Relaxed crystal structures

MnPS3 (C2/m), relaxed in r2SCAN:
{"group": "C2/m", "cell": {"a": 6.063, "b": 10.505, "c": 7.035, "beta": 106.43}, "sites": [["Mn", "4g", 0, 0.333, 0], ["P", "4i", 0.0538, 0, 0.1629], ["S", "4i", 0.7546, 0, 0.2392], ["S", "8j", 0.2408, 0.1619, 0.2397]]}

CuMnS2 (I-42d), relaxed in PBE:
{"group": "I-42d", "cell": {"a": 5.319, "c": 10.692}, "sites": [["Mn", "4a", 0, 0, 0], ["Cu", "4b", 0, 0, 0.5], ["S", "8d", 0.2543, 0.25, 0.125]]}

CuMn2S3 (Cmc21), relaxed in r2SCAN:
{"group": "Cmc2_1", "cell": {"a": 11.399, "b": 6.573, "c": 6.321}, "sites": [["Mn", "8b", 0.1663, 0.3284, 0], ["Cu", "4a", 0, 0.1612, 0.5138], ["S", "8b", 0.1597, 0.3311, 0.3759], ["S", "4a", 0, 0.1534, 0.869]]}

CuMn2S3 (Cc), relaxed in r2SCAN:
{"group": "Cc", "cell": {"a": 6.634, "b": 11.406, "c": 6.629, "beta": 110.06}, "sites": [["Cu", "4a", 0, 0.08, 0], ["Mn", "4a", -0.0048, 0.4166, 0.0017], ["Mn", "4a", -0.0012, 0.7535, 0.0002], ["S", "4a", 0.1177, 0.0785, 0.3701], ["S", "4a", 0.1328, 0.4161, 0.3836], ["S", "4a", 0.1204, 0.7547, 0.3821]]}

CuMnSe2 (Pna21), relaxed in r2SCAN:
{"group": "Pna2_1", "cell": {"a": 6.83, "b": 7.856, "c": 6.635}, "sites": [["Mn", "4a", 0.083, 0.1244, 0], ["Cu", "4a", 0.0834, 0.6241, 0.0024], ["Se", "4a", 0.0888, 0.1326, 0.3743], ["Se", "4a", 0.079, 0.6184, 0.362]]}

CuMnS2 (Pna21), relaxed in PBE:
{"group": "Pna2_1", "cell": {"a": 6.47, "b": 7.441, "c": 6.296}, "sites": [["Mn", "4a", 0.0824, 0.1249, 0], ["Cu", "4a", 0.0856, 0.624, 0.0021], ["S", "4a", 0.0832, 0.1281, 0.3701], ["S", "4a", 0.083, 0.6225, 0.3655]]}
